Relaxed structures from a DFT study of the I2 stacking fault on (0001) in a random wurtzite Ga0.75In0.25N alloy

They can include metastable forms and reference structures, such as a clean host or a free molecule. Learned potentials proposed many of the starting structures, and made any amorphous part.

The alloy (54 Ga, 18 In and 72 N atoms), relaxed in r2SCAN:
144
Lattice="9.8193 -5.6692 0 0 11.3384 0 -1.6366 -0.9449 15.9688" pbc="T T T"
Ga 3.188 0.035 0.297
In 4.892 2.849 0.345
Ga 8.219 2.849 0.319
Ga 1.579 2.858 0.262
Ga 9.776 5.628 0.319
Ga 0.038 5.68 0.341
Ga 3.224 5.741 0.324
Ga 1.557 8.5 0.312
In 4.881 8.452 0.35
Ga 8.248 -2.884 0.409
In 6.582 0.005 0.372
Ga 6.593 5.652 0.402
N 3.39 0.105 2.238
N 1.529 2.943 2.2
N -0.148 -0.11 2.278
N 8.163 2.809 2.307
N -0.012 5.72 2.332
N 3.282 5.885 2.282
N 1.501 8.484 2.27
N 8.18 -2.863 2.403
N 6.535 5.619 2.384
N 5.046 -2.892 2.476
N 6.568 -0.016 2.512
N 5.042 2.769 2.459
Ga -0.032 3.836 2.905
Ga 8.151 -4.787 2.997
In 3.255 -1.879 3.016
In 1.576 0.953 2.961
Ga 8.174 0.974 3.006
Ga 6.597 3.749 3.033
In 3.289 3.864 2.986
Ga 4.952 6.61 3.045
Ga 1.627 6.671 2.969
Ga -0.067 9.398 2.983
Ga 6.575 -1.885 3.072
Ga 4.946 0.943 3.072
N 0.051 3.802 4.817
N 1.794 6.712 4.933
N 8.212 -4.925 4.971
N 6.415 -1.788 5.038
N 4.84 0.98 5.045
N 8.061 1.041 4.956
N 6.565 3.746 4.998
N 4.956 6.627 5.031
N 0.008 9.365 4.977
N 3.248 -1.868 5.143
N 1.646 0.782 5.086
N 3.423 3.881 5.102
In 8.183 -2.869 5.585
Ga 6.49 0.097 5.641
Ga 6.54 5.592 5.612
In 0.017 5.745 5.645
Ga 4.86 -2.823 5.651
Ga 0.038 -0.133 5.657
Ga 3.291 -0.024 5.74
In 1.691 2.818 5.72
Ga 4.953 2.855 5.689
Ga 8.172 2.854 5.658
Ga 3.317 5.721 5.684
Ga 1.655 8.511 5.69
N 6.533 5.506 7.549
N 4.77 -2.786 7.591
N 0.188 -0.133 7.623
N 6.552 0.232 7.61
N 8.211 2.848 7.632
N 3.116 5.592 7.639
N 8.351 -2.757 7.708
N 3.309 0.008 7.702
N 4.896 2.867 7.672
N 1.643 8.461 7.669
N 1.66 2.819 7.843
N -0.008 5.694 7.783
In 6.53 -1.801 8.246
In 8.242 -4.803 8.271
Ga 3.224 -1.87 8.332
Ga 1.694 0.924 8.331
Ga 4.888 1.017 8.298
Ga 8.208 1.009 8.321
Ga 6.564 3.716 8.303
Ga 1.615 6.612 8.349
Ga 0.031 9.372 8.294
Ga 0.079 3.833 8.396
Ga 3.277 3.776 8.364
In 4.876 6.573 8.355
N 4.807 1.048 10.248
N 0.001 9.284 10.245
N 6.413 -1.942 10.344
N 1.712 1.016 10.279
N 8.291 0.99 10.281
N 6.568 3.735 10.289
N 0.117 3.862 10.334
N 1.662 6.613 10.309
N 8.068 -4.84 10.369
N 3.233 -1.874 10.351
N 3.304 3.821 10.359
N 4.899 6.583 10.511
Ga 3.274 0.069 10.936
Ga 4.924 2.866 10.94
Ga 1.61 8.454 10.944
Ga 4.87 -2.838 11.003
In 8.191 -2.845 11.04
In 0.037 -0.077 11.02
In 6.525 0.049 11.017
Ga 8.2 2.808 10.977
Ga 1.671 2.859 10.955
Ga 6.535 5.576 11.021
Ga 0.04 5.702 10.975
Ga 3.231 5.685 10.989
N 5.037 -2.734 12.944
N 3.274 0.214 12.907
N 1.485 2.778 12.923
N 5.046 2.803 12.902
N 3.115 5.772 12.919
N 1.467 8.445 12.906
N 8.192 2.78 12.977
N 6.705 5.538 12.968
N -0.067 5.633 12.957
N 0.009 -0.06 13.147
N 6.571 -0.023 13.147
N 8.196 -2.888 13.175
In 3.211 -1.829 13.547
Ga 1.592 0.964 13.626
Ga 4.957 0.98 13.611
Ga 6.605 3.717 13.64
In 3.257 3.769 13.611
Ga 1.509 6.615 13.597
In 4.965 6.591 13.618
Ga 8.209 -4.781 13.718
Ga 6.608 -1.899 13.721
Ga 8.185 0.927 13.67
Ga -0.026 3.783 13.662
Ga -0.053 9.401 13.678
N 5.023 1.035 15.542
N 1.503 0.929 15.581
N 8.166 0.929 15.642
N 0.018 3.8 15.642
N 6.539 3.755 15.627
N 1.463 6.594 15.559
N 8.177 -4.782 15.687
N 6.684 -1.993 15.684
N 3.134 -1.812 15.663
N 3.264 3.967 15.748
N -0.053 9.422 15.663
N 5.059 6.544 15.756

The alloy (54 Ga, 18 In and 72 N atoms), relaxed in r2SCAN:
144
Lattice="9.8193 -5.6692 0 0 11.3384 0 0 1.8897 15.9693" pbc="T T T"
Ga 3.163 0.011 0.334
In 6.541 -0.021 0.341
Ga 1.593 2.812 0.313
Ga 4.845 2.846 0.313
In 8.219 2.811 0.333
Ga 3.209 5.697 0.285
In 6.56 5.679 0.339
Ga 1.674 8.506 0.349
Ga 0.028 11.345 0.33
Ga 8.214 -2.829 0.401
Ga 0.059 5.62 0.357
Ga 4.849 8.558 0.354
N 5.048 2.902 2.246
N 3.156 5.771 2.219
N 3.112 -0.021 2.288
N 1.49 2.73 2.275
N 9.791 5.641 2.313
N 1.618 8.544 2.335
N 4.908 8.696 2.309
N 8.166 -2.875 2.381
N 9.808 -0.032 2.363
N 6.688 -0.06 2.467
N 8.207 2.806 2.48
N 6.686 5.594 2.457
Ga 1.592 6.66 2.905
Ga 6.582 -1.897 3.044
Ga 9.788 -1.947 2.988
Ga 1.556 0.899 2.992
In 4.886 0.926 3.023
In 3.229 3.772 2.952
Ga 9.805 3.803 2.999
Ga 8.23 6.588 3.034
In 4.928 6.677 2.993
Ga 3.253 9.497 2.975
Ga 8.214 0.945 3.064
Ga 6.593 3.765 3.067
N 1.676 6.633 4.817
N 3.425 9.545 4.937
N 6.589 -1.875 5.031
N 1.638 0.864 4.982
N 8.051 1.047 5.03
N 0.027 3.583 4.963
N 6.481 3.813 5.041
N 9.692 3.875 4.95
N 8.199 6.584 4.999
N 4.883 0.961 5.147
N 3.285 3.613 5.079
N 5.059 6.71 5.109
Ga 8.176 -2.909 5.61
In 9.812 -0.036 5.593
Ga 8.126 2.931 5.642
In 1.647 8.577 5.644
Ga 3.286 0.006 5.691
Ga 6.497 0.012 5.652
Ga 1.673 2.705 5.653
Ga 4.929 2.809 5.735
In 3.321 5.649 5.715
Ga 6.59 5.687 5.692
Ga 9.804 5.688 5.66
Ga 4.951 8.554 5.682
N 8.172 -2.995 7.549
N 6.411 0.053 7.591
N 1.825 2.703 7.617
N 8.19 3.069 7.61
N 4.752 8.426 7.638
N 0.029 11.35 7.637
N 3.279 -0.043 7.669
N 4.947 2.844 7.698
N 0.166 5.747 7.715
N 6.534 5.701 7.675
N 3.295 5.653 7.839
N 1.629 8.529 7.782
In 6.511 -1.928 8.35
Ga 1.671 0.872 8.295
Ga 4.859 0.966 8.327
In 8.166 1.04 8.254
In 0.064 3.699 8.274
Ga 3.329 3.758 8.326
Ga 6.526 3.85 8.301
Ga 8.202 6.554 8.303
Ga 3.253 9.447 8.349
Ga 0.028 9.509 8.326
Ga 4.912 6.61 8.361
Ga 1.716 6.669 8.395
N 1.648 0.79 10.247
N 4.867 0.964 10.34
N 3.346 3.845 10.27
N 6.442 3.879 10.253
N 8.209 6.577 10.291
N 1.758 6.699 10.332
N 3.305 9.449 10.31
N 0.118 9.486 10.288
N 9.714 -2.003 10.372
N 8.051 0.913 10.351
N 4.939 6.653 10.358
N 6.533 -1.905 10.505
Ga 3.254 -0.049 10.948
Ga 4.903 2.897 10.934
Ga 3.302 5.682 10.948
Ga 6.564 5.701 10.933
Ga 8.166 -2.908 11.013
Ga 6.502 0.017 10.996
In 1.679 2.763 11.044
In 8.163 2.899 11.044
In 0.009 5.666 11.031
Ga 1.695 8.534 10.987
Ga 4.873 8.519 10.988
Ga 0.031 11.31 10.964
N 3.115 -0.067 12.911
N 6.663 0.144 12.929
N 4.888 3.034 12.9
N 3.102 5.583 12.911
N 6.695 5.639 12.895
N 4.767 8.588 12.922
N 8.321 -2.927 12.959
N 1.615 8.457 12.976
N 0.036 11.274 12.953
N 1.646 2.78 13.179
N 8.207 2.85 13.187
N 0.001 5.628 13.162
In 6.58 -1.859 13.616
In 4.836 1.005 13.588
Ga 6.547 3.822 13.609
In 4.878 6.568 13.573
Ga 8.278 6.57 13.574
Ga 3.192 9.452 13.633
Ga 1.591 0.89 13.679
Ga 8.243 0.958 13.711
Ga 0.017 3.74 13.718
Ga 3.237 3.795 13.674
Ga 1.608 6.594 13.668
Ga 0.053 9.422 13.671
N 6.404 3.866 15.538
N 8.318 6.673 15.514
N 1.644 6.576 15.649
N 0.163 9.349 15.639
N 3.275 9.462 15.624
N 1.603 12.246 15.649
N 9.795 -1.911 15.683
N 4.727 0.935 15.715
N 8.315 0.882 15.664
N 3.229 3.777 15.664
N 4.769 6.584 15.703
N 6.528 -1.702 15.759

The alloy (54 Ga, 18 In and 72 N atoms), relaxed in r2SCAN:
144
Lattice="9.8193 -5.6692 0 0 11.3384 0 1.6366 -0.9449 15.969" pbc="T T T"
Ga 3.211 -0.021 0.342
Ga 6.488 0.033 0.31
Ga 4.851 2.833 0.309
In 8.175 2.849 0.287
In 0.043 5.66 0.339
Ga 1.677 8.518 0.337
In 8.191 -2.866 0.355
Ga 1.692 2.788 0.351
Ga 3.306 5.687 0.363
Ga 6.527 5.712 0.356
Ga 9.842 5.652 0.35
Ga 4.813 8.496 0.355
N 6.684 0.093 2.244
N 4.795 2.907 2.238
N 3.107 -0.107 2.295
N 9.79 5.621 2.344
N 3.252 5.713 2.347
N 6.571 5.853 2.309
N 1.613 8.476 2.317
N 4.754 8.468 2.306
N 1.621 2.804 2.358
N 8.316 2.766 2.415
N 8.329 -2.895 2.479
N 9.846 -0.021 2.486
Ga 3.23 3.82 2.901
Ga 8.226 -4.733 3.048
In 6.528 -1.896 3.012
Ga 1.587 0.886 2.983
In 4.854 0.917 2.971
In 6.564 3.833 2.993
Ga 9.861 3.752 3.014
Ga 1.624 6.64 3.009
Ga 4.903 6.65 2.978
Ga 3.193 9.396 3.001
Ga 9.853 -1.882 3.067
Ga 8.232 0.944 3.06
N 3.312 3.795 4.815
N 5.066 6.702 4.939
N 8.23 -4.713 5.034
N 9.689 -1.786 5.033
N 1.656 0.746 4.96
N 8.118 0.981 5.036
N 9.833 3.748 4.985
N 1.511 6.71 4.959
N 3.275 9.365 4.988
N 6.522 -1.873 5.14
N 4.918 0.773 5.093
N 6.696 3.872 5.108
Ga 8.135 -2.823 5.648
Ga 9.762 0.098 5.644
In 1.63 2.796 5.593
Ga 9.812 5.591 5.612
In 3.285 5.739 5.646
Ga 4.926 -2.831 5.686
Ga 3.303 -0.133 5.659
Ga 6.568 -0.027 5.734
In 4.956 2.813 5.714
Ga 8.228 2.853 5.69
Ga 6.59 5.715 5.683
Ga 1.618 8.523 5.659
N 8.046 -2.784 7.588
N 3.457 -0.131 7.624
N 9.824 0.235 7.615
N 9.809 5.508 7.55
N 6.388 5.589 7.638
N 1.662 8.519 7.637
N 6.584 0.008 7.695
N 1.803 2.913 7.714
N 8.171 2.867 7.671
N 4.914 8.46 7.662
N 4.931 2.819 7.838
N 3.265 5.693 7.785
Ga 6.493 -1.87 8.322
In 9.802 -1.798 8.253
In 1.697 0.869 8.281
Ga 4.968 0.924 8.324
Ga 8.158 1.018 8.3
Ga 9.834 3.719 8.306
Ga 4.889 6.614 8.347
In 8.146 6.573 8.348
Ga 1.665 6.679 8.325
Ga 3.308 9.373 8.294
Ga 3.353 3.831 8.4
Ga 6.55 3.772 8.36
N 3.287 9.29 10.247
N 6.498 -1.872 10.332
N 4.992 1.012 10.268
N 8.069 1.053 10.251
N 9.837 3.749 10.295
N 3.396 3.859 10.34
N 4.939 6.618 10.307
N 1.756 6.666 10.288
N 9.685 -1.926 10.353
N 1.531 0.841 10.381
N 6.579 3.814 10.353
N 8.164 6.59 10.503
Ga 6.542 0.053 10.937
Ga 8.125 -2.825 10.982
In 3.324 -0.071 11.022
In 9.795 0.074 11.011
Ga 4.952 2.846 10.953
Ga 8.197 2.868 10.952
Ga 9.803 5.6 11.018
Ga 3.33 5.701 10.979
Ga 6.499 5.673 10.98
Ga 1.658 8.497 10.964
Ga 4.894 8.455 10.96
In 1.643 2.839 11.055
N 8.277 -2.714 12.906
N 6.535 0.176 12.904
N 4.771 2.746 12.916
N 8.326 2.804 12.924
N 6.375 5.733 12.905
N 4.761 8.437 12.934
N 9.966 -5.742 12.968
N 3.24 5.625 12.964
N 1.651 8.494 12.952
N 3.308 -0.054 13.148
N 9.838 0.044 13.144
N 1.629 2.818 13.204
In 8.186 -4.721 13.59
In 6.49 -1.839 13.641
Ga 8.18 0.973 13.624
In 6.527 3.745 13.633
Ga 9.885 3.772 13.618
Ga 1.68 6.633 13.61
Ga 4.814 6.603 13.635
Ga 9.825 -1.84 13.663
Ga 1.696 0.904 13.702
Ga 4.89 0.948 13.666
Ga 3.278 3.757 13.662
Ga 3.232 9.406 13.678
N 1.785 6.694 15.539
N 9.683 -1.818 15.587
N 8.028 0.92 15.577
N 3.44 3.687 15.632
N 9.81 3.947 15.595
N 4.882 6.598 15.622
N 1.774 0.868 15.653
N 4.916 0.905 15.651
N 8.017 6.59 15.72
N 3.261 9.42 15.652
N 6.489 -1.895 15.797
N 6.562 3.782 15.779

The alloy (54 Ga, 18 In and 72 N atoms), relaxed in r2SCAN:
144
Lattice="9.8193 -5.6692 0 0 11.3384 0 0 -1.8897 15.9681" pbc="T T T"
Ga 1.603 0.944 0.283
Ga 4.836 0.958 0.313
In 8.207 0.972 0.309
Ga 0.022 3.762 0.319
Ga 3.186 3.791 0.325
In 6.573 3.833 0.322
Ga 1.669 6.609 0.332
Ga 3.186 9.405 0.3
Ga 0.069 9.471 0.346
Ga 8.233 -4.741 0.387
In 6.519 -1.907 0.364
Ga 4.855 6.571 0.357
N 3.115 -2.026 2.232
N 1.49 1.002 2.248
N 9.778 -1.853 2.311
N 5.025 0.9 2.255
N 3.136 3.832 2.273
N 4.919 6.448 2.311
N 1.612 6.58 2.326
N 0.011 9.432 2.329
N 8.198 -4.688 2.388
N 6.734 3.872 2.444
N 6.646 -1.801 2.48
N 8.192 0.986 2.457
In 3.228 -0.03 2.947
Ga 1.567 2.858 2.88
Ga 9.799 -5.706 2.971
In 4.889 -2.877 3.032
Ga 8.203 -2.795 3.024
Ga 9.797 0.005 2.984
In 4.928 2.9 2.991
Ga 3.251 5.663 2.967
Ga 6.595 5.702 3.04
Ga 1.578 8.431 2.989
Ga 6.584 0.046 3.063
Ga 8.246 2.842 3.054
N 1.668 2.833 4.796
N 9.693 0.075 4.942
N 3.419 5.749 4.932
N 8.053 -2.725 5.005
N 0.031 -0.196 4.951
N 6.479 0.064 5.041
N 8.201 2.811 5.015
N 6.592 5.717 5.03
N 1.641 8.41 4.981
N 3.285 -0.172 5.077
N 5.057 2.934 5.111
N 4.882 -2.821 5.156
In 9.8 -3.816 5.589
Ga 1.674 -1.084 5.648
Ga 8.117 -0.843 5.639
Ga 8.177 4.661 5.609
In 1.644 4.777 5.638
Ga 6.503 -3.75 5.665
Ga 4.932 -0.966 5.73
In 3.319 1.865 5.705
Ga 6.59 1.923 5.71
Ga 9.804 1.896 5.655
Ga 4.957 4.78 5.679
Ga 3.287 7.553 5.692
N 8.171 4.568 7.546
N 6.416 -3.72 7.599
N 1.826 -1.078 7.613
N 8.186 -0.71 7.61
N 4.756 4.648 7.637
N 0.029 7.57 7.634
N 4.95 -0.933 7.697
N 6.534 1.926 7.684
N 0.162 1.97 7.713
N 3.281 7.514 7.668
N 3.295 1.875 7.832
N 1.629 4.748 7.776
Ga 4.86 -2.812 8.328
In 8.168 -2.735 8.266
In 0.066 -0.08 8.268
Ga 3.33 -0.02 8.32
Ga 6.524 0.075 8.305
Ga 8.203 2.777 8.303
In 6.513 5.634 8.349
Ga 0.029 5.731 8.32
Ga 3.253 5.666 8.344
Ga 1.673 8.43 8.292
Ga 4.912 2.831 8.362
Ga 1.718 2.89 8.389
N 1.651 8.351 10.245
N 4.868 -2.818 10.343
N 3.348 0.07 10.265
N 6.44 0.106 10.259
N 8.205 2.798 10.291
N 1.76 2.925 10.326
N 0.118 5.716 10.282
N 3.303 5.671 10.304
N 9.713 -5.785 10.365
N 8.044 -2.868 10.366
N 4.941 2.87 10.36
N 6.535 5.645 10.503
Ga 4.901 -0.883 10.931
Ga 3.302 1.906 10.947
Ga 6.495 -3.779 11.004
In 1.682 -1.013 11.036
In 8.167 -0.872 11.034
In 0.015 1.885 11.016
Ga 6.566 1.924 10.953
Ga 8.17 4.646 11.013
Ga 4.87 4.736 10.978
Ga 1.692 4.762 10.981
Ga 0.029 7.543 10.958
Ga 3.254 7.509 10.951
N 6.651 -3.681 12.946
N 4.884 -0.748 12.893
N 3.096 1.815 12.911
N 6.699 1.861 12.934
N 4.755 4.802 12.902
N 0.036 7.527 12.941
N 3.118 7.489 12.918
N 8.339 4.622 12.958
N 1.601 4.695 12.968
N 0.006 1.853 13.142
N 1.652 -0.985 13.169
N 8.216 -0.921 13.175
In 4.84 -2.774 13.593
Ga 6.543 0.022 13.612
In 4.865 2.796 13.584
Ga 8.292 2.8 13.621
In 6.578 5.634 13.622
Ga 3.19 5.659 13.631
Ga 8.236 -2.826 13.663
Ga 0.021 -0.028 13.709
Ga 3.239 0.028 13.671
Ga 1.598 2.836 13.662
Ga 0.052 5.692 13.656
Ga 1.6 8.467 13.671
N 6.394 -0.053 15.539
N 8.286 -2.917 15.584
N 1.61 2.858 15.638
N 8.355 2.889 15.592
N 3.277 5.656 15.618
N 0.16 5.763 15.613
N 1.635 8.517 15.637
N 9.805 -5.668 15.673
N 4.736 -2.792 15.725
N 3.224 0.03 15.659
N 4.75 2.863 15.707
N 6.539 5.475 15.762

The alloy (54 Ga, 18 In and 72 N atoms), relaxed in r2SCAN:
144
Lattice="9.8193 -5.6692 0 0 11.3384 0 1.6366 0.9449 15.9633" pbc="T T T"
Ga 1.644 0.939 0.329
Ga 4.784 0.939 0.307
In 8.219 0.98 0.283
Ga 3.17 3.793 0.336
In 6.558 3.811 0.293
Ga 1.655 6.642 0.318
Ga 4.826 6.624 0.341
Ga 8.277 6.599 0.34
Ga 0.068 9.485 0.343
In 6.521 -1.963 0.359
Ga 0.046 3.762 0.355
Ga 3.216 9.434 0.371
N 4.757 0.844 2.24
N 1.649 0.926 2.316
N 3.098 3.844 2.287
N 9.833 3.808 2.319
N 1.592 6.654 2.303
N 4.766 6.69 2.29
N 8.371 6.691 2.295
N 9.825 -1.856 2.366
N 8.29 1.037 2.421
N 6.667 3.729 2.408
N 3.238 9.415 2.357
N 6.569 -2.059 2.475
Ga 3.197 5.707 2.89
Ga 8.253 -2.838 3.038
Ga 3.217 -0.061 2.987
In 6.536 -0.005 3.04
Ga 9.833 0.033 3.001
Ga 1.598 2.788 2.973
In 4.84 2.825 2.993
Ga 9.872 5.66 2.98
In 6.578 5.772 2.983
Ga 1.597 8.512 2.966
Ga 4.873 8.505 3.022
Ga 8.254 2.871 3.063
N 3.298 5.672 4.804
N 1.49 8.578 4.924
N 8.24 -2.813 5.029
N 3.277 -0.091 4.981
N 9.683 0.101 4.986
N 1.661 2.628 4.953
N 8.134 2.887 5.042
N 9.826 5.634 4.959
N 5.038 8.579 4.977
N 4.915 2.666 5.114
N 6.7 5.78 5.105
N 6.521 0.019 5.164
Ga 9.815 -3.864 5.603
Ga 9.754 1.978 5.644
In 1.611 4.679 5.582
In 3.256 7.614 5.648
Ga 1.612 10.4 5.634
Ga 4.923 -0.946 5.699
Ga 8.139 -0.929 5.653
Ga 3.305 1.748 5.66
Ga 6.573 1.872 5.737
In 4.961 4.714 5.706
Ga 8.226 4.752 5.695
Ga 6.593 7.616 5.69
N 9.81 -3.949 7.541
N 8.055 -0.894 7.591
N 3.459 1.755 7.622
N 9.825 2.117 7.612
N 6.395 7.482 7.646
N 1.661 10.4 7.62
N 4.918 -0.988 7.672
N 6.59 1.901 7.702
N 1.798 4.802 7.706
N 8.172 4.757 7.676
N 4.933 4.713 7.833
N 3.261 7.582 7.784
Ga 3.305 -0.077 8.287
Ga 6.5 0.02 8.325
In 9.804 0.093 8.267
In 1.698 2.753 8.265
Ga 4.967 2.816 8.318
Ga 8.164 2.908 8.306
Ga 9.838 5.604 8.303
Ga 4.889 8.501 8.343
Ga 1.662 8.565 8.324
In 8.155 -2.876 8.351
Ga 3.353 5.722 8.389
Ga 6.551 5.663 8.364
N 3.286 -0.155 10.237
N 6.508 0.015 10.34
N 4.985 2.906 10.264
N 8.079 2.94 10.261
N 9.84 5.629 10.294
N 3.395 5.758 10.326
N 4.939 8.506 10.303
N 1.751 8.551 10.286
N 9.682 -0.036 10.365
N 1.532 2.721 10.362
N 6.579 5.704 10.362
N 8.173 -2.862 10.507
Ga 4.891 -0.993 10.943
Ga 6.538 1.95 10.926
Ga 4.94 4.742 10.948
Ga 9.813 -3.86 11.014
Ga 8.135 -0.945 11.005
In 3.319 1.818 11.028
In 9.802 1.958 11.04
In 1.652 4.719 11.02
Ga 8.199 4.757 10.96
Ga 3.328 7.596 10.979
Ga 6.502 7.57 10.978
Ga 1.668 10.379 10.959
N 4.754 -1.005 12.907
N 8.295 -0.848 12.948
N 6.517 2.081 12.887
N 4.733 4.658 12.911
N 8.327 4.693 12.945
N 6.381 7.64 12.903
N 1.68 10.369 12.939
N 9.992 -3.881 12.958
N 3.238 7.535 12.965
N 1.647 4.689 13.147
N 3.296 1.844 13.16
N 9.849 1.909 13.185
In 8.219 -2.88 13.598
In 6.48 0.055 13.59
Ga 8.168 2.844 13.615
In 6.494 5.641 13.603
Ga 9.93 5.632 13.612
Ga 1.689 8.535 13.641
Ga 4.819 8.516 13.628
Ga 3.247 -0.034 13.685
Ga 9.877 0 13.681
Ga 1.683 2.809 13.713
Ga 4.872 2.867 13.659
Ga 3.235 5.679 13.664
N 8.006 2.75 15.546
N 9.929 -0.1 15.614
N 4.854 2.88 15.635
N 3.244 5.714 15.642
N 9.987 5.714 15.578
N 4.895 8.537 15.614
N 1.793 8.621 15.588
N 3.294 0.016 15.662
N 6.394 0.026 15.716
N 1.675 2.84 15.676
N 6.37 5.724 15.738
N 8.188 8.269 15.73

The alloy (54 Ga, 18 In and 72 N atoms), relaxed in r2SCAN:
144
Lattice="9.8193 -5.6692 0 0 11.3384 0 -1.6366 0.9449 15.9678" pbc="T T T"
Ga 1.611 0.902 0.261
Ga 4.836 0.994 0.346
In 8.195 0.979 0.299
Ga 0.012 3.752 0.288
Ga 3.23 3.77 0.323
Ga 1.661 6.629 0.281
Ga 3.232 9.404 0.339
Ga 0.064 9.46 0.343
Ga 8.241 -4.757 0.364
In 6.526 -1.911 0.432
In 6.54 3.83 0.353
Ga 4.894 6.638 0.356
N 1.496 0.807 2.201
N 1.513 6.666 2.237
N 5.012 1.04 2.304
N 3.369 3.702 2.263
N -0.156 3.84 2.255
N 8.199 6.593 2.347
N 5.066 6.707 2.315
N 3.286 9.264 2.294
N -0.025 9.415 2.336
N 8.138 0.998 2.458
N 6.557 3.819 2.485
N 6.547 -1.843 2.579
Ga -0.051 5.695 2.897
Ga 8.17 -2.876 3.015
In 3.282 -0.043 2.973
In 1.575 2.789 2.957
Ga 4.942 2.858 3.035
Ga 8.163 2.865 3.039
In 3.297 5.715 2.961
Ga 6.584 5.694 3.024
Ga 1.618 8.489 2.959
Ga -0.042 11.27 2.986
Ga 4.932 -2.837 3.062
Ga 6.531 0.07 3.06
N 0.046 5.665 4.811
N 1.78 8.576 4.924
N 8.222 -3.033 4.986
N 4.937 -2.81 5.045
N 6.387 0.133 5.027
N 4.841 2.885 5.018
N 8.057 2.927 4.984
N 6.551 5.658 4.993
N 0.01 11.249 4.979
N 3.25 0.009 5.111
N 1.647 2.654 5.084
N 3.42 5.761 5.085
In 8.153 -0.968 5.578
Ga 6.536 7.496 5.618
In 0.008 7.612 5.646
Ga 1.655 -0.952 5.673
Ga 4.853 -0.925 5.662
Ga 0.041 1.748 5.666
Ga 3.297 1.858 5.718
Ga 6.474 2.006 5.658
In 1.691 4.69 5.709
Ga 4.949 4.753 5.691
Ga 8.163 4.751 5.655
Ga 3.308 7.599 5.682
N 4.771 -0.889 7.594
N 0.189 1.757 7.626
N 6.544 2.13 7.622
N 8.208 4.744 7.634
N 6.531 7.403 7.552
N 3.111 7.476 7.637
N 8.34 -0.859 7.705
N 3.312 1.898 7.687
N 4.893 4.759 7.671
N 1.644 10.348 7.654
N 1.657 4.707 7.835
N -0.011 7.584 7.782
In 8.246 -2.909 8.266
Ga 3.219 0.022 8.324
In 6.524 0.098 8.261
Ga 1.695 2.813 8.323
Ga 4.88 2.911 8.305
Ga 8.209 2.902 8.321
Ga 6.56 5.611 8.302
Ga 1.613 8.503 8.344
In 4.869 8.466 8.347
Ga 0.038 11.263 8.292
Ga 0.078 5.724 8.39
Ga 3.272 5.662 8.363
N 0.018 11.182 10.244
N 3.23 0.019 10.334
N 1.712 2.904 10.269
N 4.798 2.942 10.257
N 8.301 2.881 10.284
N 6.566 5.63 10.289
N 0.124 5.757 10.328
N 1.667 8.508 10.304
N 8.078 -2.948 10.365
N 6.407 -0.035 10.36
N 3.304 5.705 10.359
N 4.899 8.481 10.5
Ga 3.264 1.947 10.932
Ga 4.855 -0.94 10.998
In 8.196 -0.948 11.022
In 0.045 1.818 11.034
In 6.526 1.962 11.026
Ga 1.668 4.741 10.951
Ga 8.212 4.71 10.955
Ga 4.926 4.759 10.954
Ga 6.535 7.478 11.009
Ga 0.057 7.595 10.981
Ga 3.234 7.572 10.975
Ga 1.624 10.346 10.952
N 5.009 -0.836 12.935
N 3.249 2.08 12.892
N 1.469 4.65 12.917
N 5.057 4.697 12.932
N 8.22 4.694 12.936
N 3.124 7.643 12.897
N 1.498 10.33 12.919
N 6.706 7.45 12.954
N -0.03 7.529 12.973
N 8.189 -0.98 13.152
N 0.02 1.838 13.169
N 6.572 1.914 13.166
In 4.951 -2.856 13.604
In 3.213 0.067 13.627
Ga 4.901 2.86 13.609
Ga 8.227 2.858 13.637
In 3.233 5.646 13.595
Ga 6.65 5.627 13.622
Ga 1.563 8.502 13.627
Ga 8.21 -2.871 13.702
Ga 6.589 0.011 13.662
Ga 1.606 2.856 13.664
Ga -0.029 5.665 13.669
Ga -0.027 11.285 13.672
N 4.75 2.795 15.535
N 6.632 -0.081 15.584
N 1.588 2.853 15.645
N 6.701 5.701 15.597
N 1.655 8.508 15.614
N -1.495 8.598 15.584
N 0.019 11.309 15.641
N 8.183 -2.851 15.663
N -0.007 5.679 15.658
N 3.12 5.751 15.72
N 4.937 8.339 15.732
N 3.127 0.069 15.767
